Relaxed crystal structures

CrGa4Ge (P4/mmm), relaxed in r2SCAN:
{"group": "P4/mmm", "cell": {"a": 4.727, "c": 5.075}, "sites": [["Cr", "1a", 0, 0, 0], ["Ga", "4i", 0, 0.5, 0.241], ["Ge", "1b", 0, 0, 0.5]]}

CrGa4Ge (I4/mcm), relaxed in r2SCAN:
{"group": "I4/mcm", "cell": {"a": 6.603, "c": 9.571}, "sites": [["Cr", "4a", 0, 0, 0.25], ["Ge", "4c", 0, 0, 0], ["Ga", "16l", 0.3513, 0.8513, 0.1455]]}

CrGa4Ge (C2/m), relaxed in r2SCAN:
{"group": "C2/m", "cell": {"a": 7.875, "b": 7.985, "c": 42.005, "beta": 92.71}, "sites": [["Ga", "2a", 0, 0, 0], ["Ga", "2b", 0, 0.5, 0], ["Ga", "4e", 0.25, 0.25, 0], ["Ga", "4i", 0.0165, 0, 0.0667], ["Ga", "4i", 0.5173, 0, 0.0667], ["Ga", "8j", 0.267, 0.2498, 0.0669], ["Ga", "4i", 0.0344, 0, 0.1335], ["Ga", "4i", 0.5333, 0, 0.1335], ["Ga", "8j", 0.2839, 0.2501, 0.1337], ["Ga", "4i", 0.051, 0, 0.2004], ["Ga", "4i", 0.5506, 0, 0.2004], ["Ga", "8j", 0.3008, 0.2503, 0.2003], ["Ga", "4i", 0.0676, 0, 0.2673], ["Ga", "4i", 0.5679, 0, 0.2673], ["Ga", "8j", 0.3177, 0.2488, 0.2671], ["Ga", "4i", 0.0762, 0, 0.3325], ["Ga", "4i", 0.5923, 0, 0.3325], ["Ga", "8j", 0.3349, 0.2481, 0.3351], ["Ga", "4i", 0.1577, 0, 0.3937], ["Ga", "4i", 0.5412, 0, 0.3936], ["Ge", "8j", 0.3525, 0.2626, 0.4094], ["Cr", "4i", 0.2585, 0, 0.0335], ["Cr", "4i", 0.7755, 0, 0.1004], ["Cr", "4i", 0.2924, 0, 0.1673], ["Cr", "4i", 0.8093, 0, 0.2342], ["Cr", "4i", 0.3263, 0, 0.3015], ["Cr", "4i", 0.8438, 0, 0.3709], ["Ge", "8j", 0.1123, 0.2506, 0.4482], ["Ge", "4i", 0.1192, 0, 0.4825], ["Ge", "4i", 0.6221, 0, 0.483]]}

CrGa4Ge (I4/m), relaxed in r2SCAN:
{"group": "I4/m", "cell": {"a": 11.948, "c": 5.997}, "sites": [["Cr", "8h", 0.2733, 0.0831, 0.5], ["Ge", "8h", 0.0841, 0.1619, 0.5], ["Ga", "8h", 0.1567, 0.0511, 0], ["Ga", "16i", 0.3516, 0.9462, 0.2186], ["Ga", "8f", 0.25, 0.25, 0.25]]}

Cr4Ga17Ge4 (I4/m), relaxed in r2SCAN:
{"group": "I4/m", "cell": {"a": 12.351, "c": 5.677}, "sites": [["Cr", "8h", 0.2708, 0.0802, 0.5], ["Ge", "8h", 0.0821, 0.1543, 0.5], ["Ga", "8h", 0.1994, 0.06, 0], ["Ga", "16i", 0.3568, 0.939, 0.2354], ["Ga", "8f", 0.25, 0.25, 0.25], ["Ga", "2a", 0, 0, 0]]}

Cr2Ga7Ge (R-3m), relaxed in r2SCAN:
{"group": "R-3m", "cell": {"a": 7.954, "c": 9.549}, "sites": [["Ge", "3a", 0, 0, 0], ["Ga", "3b", 0, 0, 0.5], ["Ga", "9d", 0.5, 0, 0.5], ["Ga", "9e", 0.5, 0, 0], ["Cr", "6c", 0, 0, 0.2453]]}

CrGa4Ge (C2/m), relaxed in r2SCAN:
{"group": "C2/m", "cell": {"a": 7.854, "b": 7.959, "c": 42.593, "beta": 92.62}, "sites": [["Ga", "2a", 0, 0, 0], ["Ga", "2b", 0, 0.5, 0], ["Ga", "4e", 0.25, 0.25, 0], ["Ga", "4i", 0.0166, 0, 0.0661], ["Ga", "4i", 0.5162, 0, 0.0661], ["Ga", "8j", 0.2664, 0.2503, 0.066], ["Ga", "4i", 0.0328, 0, 0.1321], ["Ga", "4i", 0.5328, 0, 0.1321], ["Ga", "8j", 0.2828, 0.2497, 0.132], ["Ga", "4i", 0.0488, 0, 0.198], ["Ga", "4i", 0.5496, 0, 0.1979], ["Ga", "8j", 0.2993, 0.2494, 0.1982], ["Ga", "4i", 0.0672, 0, 0.2639], ["Ga", "4i", 0.5636, 0, 0.2638], ["Ga", "8j", 0.3156, 0.2514, 0.2646], ["Ga", "4i", 0.0819, 0, 0.3306], ["Ga", "4i", 0.5826, 0, 0.3304], ["Ga", "8j", 0.332, 0.2523, 0.3298], ["Ge", "4i", 0.1047, 0, 0.4069], ["Ge", "4i", 0.5957, 0, 0.4064], ["Ga", "8j", 0.3438, 0.2117, 0.3922], ["Cr", "4i", 0.2582, 0, 0.0331], ["Cr", "4i", 0.7746, 0, 0.0992], ["Cr", "4i", 0.2911, 0, 0.1653], ["Cr", "4i", 0.8074, 0, 0.2314], ["Cr", "4i", 0.3239, 0, 0.2977], ["Cr", "4i", 0.8406, 0, 0.3667], ["Ge", "4i", 0.8593, 0, 0.4468], ["Ge", "4i", 0.3646, 0, 0.4489], ["Ge", "8j", 0.3707, 0.2535, 0.483]]}

CrGa4Ge (P2221), relaxed in r2SCAN:
{"group": "P222_1", "cell": {"a": 7.946, "b": 29.962, "c": 5.647}, "sites": [["Ga", "2a", -0.0001, 0, 0], ["Ga", "2a", 0.4999, 0, 0], ["Cr", "2c", 0, 0.066, 0.25], ["Cr", "2d", 0.5, 0.9341, 0.25], ["Cr", "2c", 0, 0.8019, 0.25], ["Cr", "2d", 0.5, 0.1976, 0.25], ["Cr", "2c", 0, 0.3316, 0.25], ["Cr", "2d", 0.5, 0.6707, 0.25], ["Ga", "4e", 0.2498, 0.0657, -0.0001], ["Ga", "4e", 0.2499, 0.0658, 0.4999], ["Ga", "4e", -0.0001, 0.1317, 0], ["Ga", "4e", 0.4995, 0.1314, 0], ["Ga", "4e", 0.2489, 0.1975, 0.0012], ["Ga", "4e", 0.2501, 0.1971, 0.5011], ["Ga", "4e", -0.0048, 0.2638, -0.0015], ["Ga", "4e", 0.4999, 0.2625, -0.0004], ["Ga", "4e", 0.2409, 0.3275, -0.0154], ["Ga", "4e", 0.2648, 0.3307, 0.4792], ["Ge", "4e", 0.973, 0.3918, 0.9615], ["Ga", "4e", 0.4533, 0.395, -0.0233], ["Ge", "4e", 0.8805, 0.4657, 0.1139], ["Ge", "4e", 0.3712, 0.4672, 0.1312]]}

CrGa4Ge (Cm), relaxed in r2SCAN:
{"group": "Cm", "cell": {"a": 7.887, "b": 8, "c": 45.137, "beta": 92.53}, "sites": [["Cr", "2a", 0.75, 0, 0], ["Cr", "2a", 0.2481, 0, 0.0603], ["Cr", "2a", 0.765, 0, 0.1227], ["Cr", "2a", 0.2805, 0, 0.1849], ["Cr", "2a", 0.7962, 0, 0.247], ["Cr", "2a", 0.312, 0, 0.3096], ["Cr", "2a", 0.8282, 0, 0.3733], ["Cr", "2a", 0.2331, 0, -0.0625], ["Cr", "2a", 0.7176, 0, -0.1246], ["Cr", "2a", 0.2019, 0, -0.1868], ["Cr", "2a", 0.6862, 0, -0.2491], ["Cr", "2a", 0.1704, 0, -0.3115], ["Cr", "2a", 0.6543, 0, -0.376], ["Ge", "2a", -0.001, 0, 0.0301], ["Ga", "2a", 0.499, 0, 0.0301], ["Ga", "4b", 0.249, 0.2499, 0.0301], ["Ga", "2a", 0.0089, 0, 0.0926], ["Ga", "2a", 0.5078, 0, 0.0919], ["Ga", "4b", 0.2577, 0.2502, 0.092], ["Ga", "2a", 0.0219, 0, 0.1542], ["Ga", "2a", 0.5224, 0, 0.1539], ["Ga", "4b", 0.2724, 0.2503, 0.1541], ["Ga", "2a", 0.0388, 0, 0.2161], ["Ga", "2a", 0.5384, 0, 0.2159], ["Ga", "4b", 0.2886, 0.2497, 0.216], ["Ga", "2a", 0.0531, 0, 0.2782], ["Ga", "2a", 0.5544, 0, 0.278], ["Ga", "4b", 0.3038, 0.2499, 0.278], ["Ga", "2a", 0.0648, 0, 0.3393], ["Ga", "2a", 0.5755, 0, 0.3389], ["Ga", "4b", 0.32, 0.2484, 0.3411], ["Ga", "2a", 0.1241, 0, 0.3972], ["Ga", "2a", 0.5439, 0, 0.3967], ["Ge", "4b", 0.3461, 0.2796, 0.4117], ["Ge", "4b", 0.1077, 0.2452, 0.4522], ["Ge", "2a", 0.1194, 0, 0.4877], ["Ge", "2a", 0.6163, 0, 0.4859], ["Ga", "2a", 0.3528, 0, 0.4427], ["Ga", "2a", 0.9891, 0, -0.0324], ["Ga", "2a", 0.4905, 0, -0.0317], ["Ga", "4b", 0.2404, 0.2497, -0.0318], ["Ga", "2a", 0.9764, 0, -0.0941], ["Ga", "2a", 0.4753, 0, -0.0937], ["Ga", "4b", 0.2257, 0.2499, -0.0938], ["Ga", "2a", 0.9595, 0, -0.1559], ["Ga", "2a", 0.4597, 0, -0.1558], ["Ga", "4b", 0.2096, 0.2503, -0.1559], ["Ga", "2a", 0.9445, 0, -0.2179], ["Ga", "2a", 0.4437, 0, -0.2179], ["Ga", "4b", 0.1941, 0.25, -0.2178], ["Ga", "2a", 0.9283, 0, -0.2799], ["Ga", "2a", 0.4287, 0, -0.28], ["Ga", "4b", 0.1785, 0.2491, -0.2798], ["Ga", "2a", 0.9054, 0, -0.3405], ["Ga", "2a", 0.4202, 0, -0.3407], ["Ga", "4b", 0.1622, 0.2474, -0.3431], ["Ga", "2a", 0.9555, 0, -0.3978], ["Ga", "2a", 0.343, 0, -0.3981], ["Ge", "4b", 0.1446, 0.2617, -0.4116], ["Ge", "4b", 0.8849, 0.2499, -0.4479], ["Ge", "2a", 0.873, 0, -0.4803], ["Ge", "2a", 0.3799, 0, -0.4799]]}

CrGa4Ge (C2/m), relaxed in r2SCAN:
{"group": "C2/m", "cell": {"a": 7.863, "b": 7.927, "c": 43.062, "beta": 92.88}, "sites": [["Ga", "2a", 0, 0, 0], ["Ga", "2b", 0, 0.5, 0], ["Ga", "4e", 0.25, 0.25, 0], ["Ga", "4i", 0.0181, 0, 0.0654], ["Ga", "4i", 0.518, 0, 0.0654], ["Ga", "8j", 0.268, 0.2501, 0.0654], ["Ga", "4i", 0.0362, 0, 0.1308], ["Ga", "4i", 0.5359, 0, 0.1308], ["Ga", "8j", 0.2861, 0.2499, 0.1308], ["Ga", "4i", 0.0531, 0, 0.1959], ["Ga", "4i", 0.5546, 0, 0.196], ["Ga", "8j", 0.304, 0.2495, 0.1963], ["Ga", "4i", 0.0733, 0, 0.2612], ["Ga", "4i", 0.571, 0, 0.2614], ["Ga", "8j", 0.3222, 0.2505, 0.2617], ["Ga", "4i", 0.0931, 0, 0.3278], ["Ga", "4i", 0.5862, 0, 0.328], ["Ga", "8j", 0.3388, 0.2535, 0.3262], ["Ge", "4i", 0.1206, 0, 0.3947], ["Ge", "4i", 0.604, 0, 0.3974], ["Ga", "8j", 0.3634, 0.2229, 0.3885], ["Cr", "4i", 0.259, 0, 0.0327], ["Cr", "4i", 0.7771, 0, 0.0982], ["Cr", "4i", 0.2951, 0, 0.1636], ["Cr", "4i", 0.8131, 0, 0.2291], ["Cr", "4i", 0.3309, 0, 0.2946], ["Cr", "4i", 0.8492, 0, 0.362], ["Ge", "4i", 0.2093, 0, 0.4504], ["Ge", "4i", 0.5359, 0, 0.4535], ["Ge", "8j", 0.121, 0.2367, 0.4828]]}

CrGa4Ge (C2), relaxed in r2SCAN:
{"group": "C2", "cell": {"a": 5.593, "b": 85.048, "c": 5.591, "beta": 90.56}, "sites": [["Cr", "2a", 0, 0.1831, 0], ["Cr", "2b", 0, 0.6488, 0.5], ["Cr", "2a", 0, 0.1156, 0], ["Cr", "2b", 0, 0.5826, 0.5], ["Cr", "2a", 0, 0.0495, 0], ["Cr", "2b", 0, 0.5164, 0.5], ["Cr", "2a", 0, 0.9833, 0], ["Cr", "2b", 0, 0.4503, 0.5], ["Cr", "2a", 0, 0.9172, 0], ["Cr", "2b", 0, 0.3842, 0.5], ["Cr", "2a", 0, 0.8511, 0], ["Cr", "2b", 0, 0.3174, 0.5], ["Ga", "4c", 0.2502, -0.0002, 0.2502], ["Ga", "4c", 0.25, -0.0001, 0.75], ["Ga", "4c", 0.2497, 0.0329, 0.2497], ["Ga", "4c", 0.2501, 0.0329, 0.7499], ["Ga", "4c", 0.2505, 0.0659, 0.2505], ["Ga", "4c", 0.2502, 0.0659, 0.7497], ["Ga", "4c", 0.2504, 0.0989, 0.2503], ["Ga", "4c", 0.2499, 0.0988, 0.7502], ["Ga", "4c", 0.2501, 0.132, 0.2502], ["Ga", "4c", 0.2509, 0.1319, 0.7489], ["Ga", "4c", 0.2431, 0.1643, 0.2426], ["Ga", "4c", 0.2522, 0.1655, 0.7479], ["Ga", "4c", 0.25, 0.9668, 0.25], ["Ga", "4c", 0.25, 0.9668, 0.75], ["Ga", "4c", 0.2498, 0.9338, 0.2498], ["Ga", "4c", 0.25, 0.9338, 0.75], ["Ga", "4c", 0.2507, 0.9009, 0.2507], ["Ga", "4c", 0.2495, 0.9007, 0.7505], ["Ga", "4c", 0.2484, 0.868, 0.2484], ["Ga", "4c", 0.2515, 0.8675, 0.7486], ["Ga", "4c", 0.2495, 0.8347, 0.2501], ["Ga", "4c", 0.25, 0.8347, 0.7503], ["Ga", "4c", 0.3063, 0.1947, 0.3065], ["Ge", "4c", 0.2293, 0.2022, 0.7555], ["Ge", "2a", 0, 0.7203, 0], ["Ge", "2b", 0, 0.2226, 0.5], ["Ge", "4c", 0.2608, 0.2385, 0.2355], ["Ge", "2a", 0, 0.2558, 0], ["Ge", "2b", 0, 0.7555, 0.5], ["Ge", "4c", 0.3356, 0.7712, 0.3368], ["Ge", "4c", 0.2442, 0.7992, 0.2448], ["Ga", "4c", 0.2229, 0.8027, 0.7776]]}

CrGa5 (P-1), relaxed in r2SCAN:
{"group": "P-1", "cell": {"a": 5.557, "b": 9.084, "c": 9.241, "alpha": 83.63, "beta": 75.59, "gamma": 73.63}, "sites": [["Cr", "2i", 0.0914, 0.1212, 0.1908], ["Cr", "2i", 0.3214, 0.2931, 0.6003], ["Ga", "1a", 0, 0, 0], ["Ga", "1d", 0.5, 0, 0], ["Ga", "1g", 0, 0.5, 0.5], ["Ga", "1h", 0.5, 0.5, 0.5], ["Ga", "2i", 0.0523, 0.6154, 0.2041], ["Ga", "2i", 0.1187, 0.0861, 0.7007], ["Ga", "2i", 0.2047, 0.2086, 0.3963], ["Ga", "2i", 0.2208, 0.6695, 0.92], ["Ga", "2i", 0.29, 0.3388, 0.0938], ["Ga", "2i", 0.2972, 0.7902, 0.605], ["Ga", "2i", 0.3819, 0.9128, 0.299], ["Ga", "2i", 0.4483, 0.3951, 0.8062]]}

CrGa4Ge (Pnnm), relaxed in r2SCAN:
{"group": "Pnnm", "cell": {"a": 5.242, "b": 9.627, "c": 7.936}, "sites": [["Cr", "4g", 0.1111, 0.1459, 0], ["Ga", "4e", 0, 0, 0.2676], ["Ga", "4g", 0.3724, 0.8852, 0], ["Ga", "8h", 0.1377, 0.7179, 0.2335], ["Ge", "4g", 0.1935, 0.4177, 0]]}
